Relaxed surfaces of TbNi3As2 (C2/m)

Miller indices refer to the conventional cell with roughly a = 15.5 Å, b = 3.9 Å, c = 9.4 Å, beta = 106.4°. A slab's termination, or an adsorbate's site, needn't be the most stable one. Unless it was free, the lattice is the bulk crystal's, which may come from another functional.

A (11-3) slab (24 As, 36 Ni and 12 Tb atoms), relaxed in RPBE:
72
Lattice="8.0799 0 0 2.6474 14.0626 0 0 0 24.0754" pbc="T T F"
As 2.239 9.883 7.557
As 1.716 4.348 7.775
As 5.666 5.508 7.773
Ni 2.175 2.065 8.192
Tb 3.075 6.928 8.32
Ni 6.203 0.056 8.409
Tb 7.18 2.994 8.378
Ni 7.967 5.901 8.447
As 0.562 0.339 8.526
Ni 8.58 8.601 8.525
Ni 8.539 11.247 8.463
Ni 2.877 11.991 8.488
Ni 6.076 7.68 8.614
Ni 4.302 9.864 8.62
As 4.45 1.58 8.694
Tb 5.755 12.822 8.652
Ni 3.934 4.013 8.822
As 6.633 10.026 8.769
Ni 1.431 4.652 10.187
As 9.291 12.675 10.157
As 8.888 7.067 10.318
As 4.628 8.273 10.451
Ni 4.841 0.158 10.68
Ni 7.372 0.902 10.674
Ni 5.269 2.814 10.7
Tb 2.099 9.841 10.68
Tb 6.192 5.761 10.773
Ni 7.113 8.813 10.798
Tb 2.189 1.691 10.911
Ni 7.498 11.415 10.933
Ni 3.467 12.821 10.898
Ni 5.079 10.644 10.957
As 7.781 3.259 11.215
As 3.541 4.469 11.251
Ni 2.95 6.827 11.416
As 5.722 12.975 11.546
As 5.73 1.434 12.529
Ni 8.502 7.583 12.659
As 7.911 9.94 12.825
As 3.671 11.151 12.86
Ni 3.954 2.995 13.143
Ni 6.373 3.766 13.118
Ni 7.985 1.588 13.178
Tb 9.263 12.718 13.164
Ni 4.34 5.597 13.277
Tb 5.26 8.648 13.302
Ni 3.964 0.189 13.396
Tb 1.273 4.569 13.395
Ni 6.184 11.596 13.376
Ni 4.08 13.508 13.401
As 6.824 6.137 13.624
As 2.564 7.343 13.757
As 2.161 1.735 13.918
Ni 1.942 9.757 13.889
As 4.819 4.384 15.307
Ni 7.518 10.397 15.254
Tb 5.697 1.588 15.423
As 7.002 12.829 15.381
As 0.163 0.008 15.549
Ni 7.151 4.546 15.455
Ni 5.376 6.73 15.461
Ni 0.496 2.419 15.587
Ni 2.914 3.163 15.613
Ni 2.873 5.808 15.55
Ni 3.486 8.508 15.629
Ni 2.602 0.291 15.667
Tb 4.273 11.416 15.697
Tb 8.378 7.482 15.755
Ni 9.277 12.345 15.883
As 5.786 8.901 16.303
As 9.737 10.061 16.3
As 1.133 4.527 16.518

A (11-3) slab with H added as an adsorbate (24 As, 1 H, 36 Ni and 12 Tb atoms), relaxed in RPBE with the first 36 atoms held:
73
Lattice="8.0799 0 0 2.6474 14.0626 0 0 0 24.0754" pbc="T T F"
As 2.239 9.883 6.307
As 1.716 4.348 6.525
As 5.666 5.508 6.523
Ni 2.175 2.065 6.942
Tb 7.18 2.994 7.128
Tb 3.075 6.928 7.07
Ni 6.203 0.056 7.159
Ni 7.967 5.901 7.197
Ni 8.539 11.247 7.213
Ni 2.877 11.991 7.238
As 0.562 0.339 7.276
Ni 8.58 8.601 7.275
As 4.45 1.58 7.444
Ni 6.076 7.68 7.364
Ni 4.302 9.864 7.37
Tb 5.755 12.822 7.402
As 6.633 10.026 7.519
Ni 3.934 4.013 7.572
Ni 1.431 4.652 8.937
As 9.291 12.675 8.907
As 8.888 7.067 9.068
As 4.628 8.273 9.201
Ni 4.841 0.158 9.43
Ni 7.372 0.902 9.424
Ni 5.269 2.814 9.45
Tb 2.099 9.841 9.43
Tb 6.192 5.761 9.523
Ni 7.113 8.813 9.548
Ni 3.467 12.821 9.648
Tb 2.189 1.691 9.661
Ni 5.079 10.644 9.707
Ni 7.498 11.415 9.683
As 7.781 3.259 9.965
As 3.541 4.469 10.001
Ni 2.95 6.827 10.166
As 5.722 12.975 10.296
As 5.727 1.436 11.287
Ni 8.504 7.578 11.411
As 7.916 9.939 11.571
As 3.673 11.157 11.615
Ni 7.989 1.587 11.917
Ni 3.943 2.998 11.897
Ni 6.366 3.759 11.86
Tb 9.267 12.726 11.916
Ni 4.338 5.6 12.021
Ni 3.959 0.187 12.128
Tb 1.273 4.556 12.15
Tb 5.256 8.643 12.052
Ni 6.178 11.584 12.119
Ni 4.104 13.517 12.213
As 6.822 6.13 12.372
As 2.564 7.324 12.519
Ni 1.946 9.749 12.634
As 2.152 1.744 12.664
As 4.798 4.354 14.033
Ni 7.515 10.381 14
As 6.985 12.809 14.105
Tb 5.673 1.56 14.203
Ni 7.134 4.533 14.199
Ni 5.371 6.711 14.211
Ni 0.474 2.409 14.326
Ni 2.867 5.744 14.284
As 2.823 14.059 14.312
Ni 3.484 8.503 14.378
Ni 2.68 0.406 14.512
Ni 2.955 3.05 14.523
Tb 8.371 7.466 14.508
Tb 4.274 11.411 14.457
Ni 9.268 12.341 14.623
As 5.781 8.889 15.049
As 9.736 10.058 15.041
H 3.482 1.649 15.302
As 1.119 4.51 15.251

A (11-3) slab with H added as an adsorbate (24 As, 1 H, 36 Ni and 12 Tb atoms), relaxed in RPBE with the first 36 atoms held:
73
Lattice="8.0799 0 0 2.6474 14.0626 0 0 0 24.0754" pbc="T T F"
As 2.239 9.883 6.307
As 1.716 4.348 6.525
As 5.666 5.508 6.523
Ni 2.175 2.065 6.942
Tb 7.18 2.994 7.128
Tb 3.075 6.928 7.07
Ni 6.203 0.056 7.159
Ni 7.967 5.901 7.197
Ni 8.539 11.247 7.213
Ni 2.877 11.991 7.238
As 0.562 0.339 7.276
Ni 8.58 8.601 7.275
As 4.45 1.58 7.444
Ni 6.076 7.68 7.364
Ni 4.302 9.864 7.37
Tb 5.755 12.822 7.402
As 6.633 10.026 7.519
Ni 3.934 4.013 7.572
Ni 1.431 4.652 8.937
As 9.291 12.675 8.907
As 8.888 7.067 9.068
As 4.628 8.273 9.201
Ni 4.841 0.158 9.43
Ni 7.372 0.902 9.424
Ni 5.269 2.814 9.45
Tb 2.099 9.841 9.43
Tb 6.192 5.761 9.523
Ni 7.113 8.813 9.548
Ni 3.467 12.821 9.648
Tb 2.189 1.691 9.661
Ni 5.079 10.644 9.707
Ni 7.498 11.415 9.683
As 7.781 3.259 9.965
As 3.541 4.469 10.001
Ni 2.95 6.827 10.166
As 5.722 12.975 10.296
As 5.733 1.436 11.28
Ni 8.471 7.572 11.417
As 7.926 9.937 11.574
As 3.679 11.153 11.614
Ni 7.987 1.592 11.922
Ni 3.954 2.997 11.889
Ni 6.371 3.766 11.868
Tb 9.269 12.717 11.915
Ni 4.328 5.607 12.027
Ni 3.965 0.195 12.142
Tb 1.26 4.577 12.147
Tb 5.249 8.655 12.055
Ni 6.195 11.597 12.125
Ni 4.082 13.513 12.152
As 6.79 6.146 12.405
As 2.541 7.333 12.493
Ni 1.978 9.731 12.639
As 2.16 1.74 12.662
As 4.824 4.36 14.018
Ni 7.565 10.426 13.984
As 7.008 12.841 14.129
Tb 5.704 1.578 14.175
Ni 7.149 4.541 14.212
As 0.173 0.012 14.309
Ni 0.499 2.416 14.334
Ni 2.906 3.178 14.346
Ni 5.348 6.732 14.286
Ni 2.608 0.304 14.415
Ni 2.893 5.828 14.379
Tb 8.383 7.498 14.508
Ni 3.443 8.469 14.451
Tb 4.284 11.431 14.451
Ni 9.286 12.366 14.634
As 5.835 8.971 15.024
As 9.75 10.084 15.043
H 3.859 6.988 15.178
As 1.132 4.525 15.263

A (11-3) slab with S added as an adsorbate (24 As, 36 Ni, 1 S and 12 Tb atoms), relaxed in RPBE with the first 36 atoms held:
73
Lattice="8.0799 0 0 2.6474 14.0626 0 0 0 24.0754" pbc="T T F"
As 2.239 9.883 6.307
As 1.716 4.348 6.525
As 5.666 5.508 6.523
Ni 2.175 2.065 6.942
Tb 7.18 2.994 7.128
Tb 3.075 6.928 7.07
Ni 6.203 0.056 7.159
Ni 7.967 5.901 7.197
Ni 8.539 11.247 7.213
Ni 2.877 11.991 7.238
As 0.562 0.339 7.276
Ni 8.58 8.601 7.275
As 4.45 1.58 7.444
Ni 6.076 7.68 7.364
Ni 4.302 9.864 7.37
Tb 5.755 12.822 7.402
As 6.633 10.026 7.519
Ni 3.934 4.013 7.572
Ni 1.431 4.652 8.937
As 9.291 12.675 8.907
As 8.888 7.067 9.068
As 4.628 8.273 9.201
Ni 4.841 0.158 9.43
Ni 7.372 0.902 9.424
Ni 5.269 2.814 9.45
Tb 2.099 9.841 9.43
Tb 6.192 5.761 9.523
Ni 7.113 8.813 9.548
Ni 3.467 12.821 9.648
Tb 2.189 1.691 9.661
Ni 5.079 10.644 9.707
Ni 7.498 11.415 9.683
As 7.781 3.259 9.965
As 3.541 4.469 10.001
Ni 2.95 6.827 10.166
As 5.722 12.975 10.296
As 5.73 1.443 11.305
Ni 8.49 7.568 11.412
As 7.92 9.931 11.561
As 3.671 11.151 11.616
Ni 6.363 3.77 11.83
Ni 8.01 1.58 11.904
Ni 3.952 3 11.922
Tb 9.272 12.733 11.897
Ni 4.328 5.615 12.003
Ni 3.97 0.183 12.136
Tb 5.249 8.632 12.054
Ni 6.167 11.537 12.083
Tb 1.27 4.539 12.158
Ni 4.133 13.5 12.236
As 6.813 6.121 12.371
As 2.545 7.326 12.514
As 2.174 1.743 12.71
Ni 1.933 9.768 12.654
As 4.754 4.355 13.99
Ni 7.499 10.327 13.981
As 6.967 12.739 14.027
Ni 7.102 4.526 14.195
Ni 5.349 6.697 14.206
Tb 5.661 1.553 14.309
Ni 0.466 2.399 14.318
Ni 2.845 5.752 14.275
As 2.785 14.03 14.269
Ni 3.467 8.487 14.375
Tb 8.345 7.443 14.52
Tb 4.249 11.383 14.477
Ni 2.62 0.292 14.552
Ni 9.248 12.277 14.581
Ni 2.95 3.041 14.659
As 5.758 8.867 15.059
As 9.717 10.016 15.067
As 1.088 4.516 15.239
S 3.682 1.49 16.089
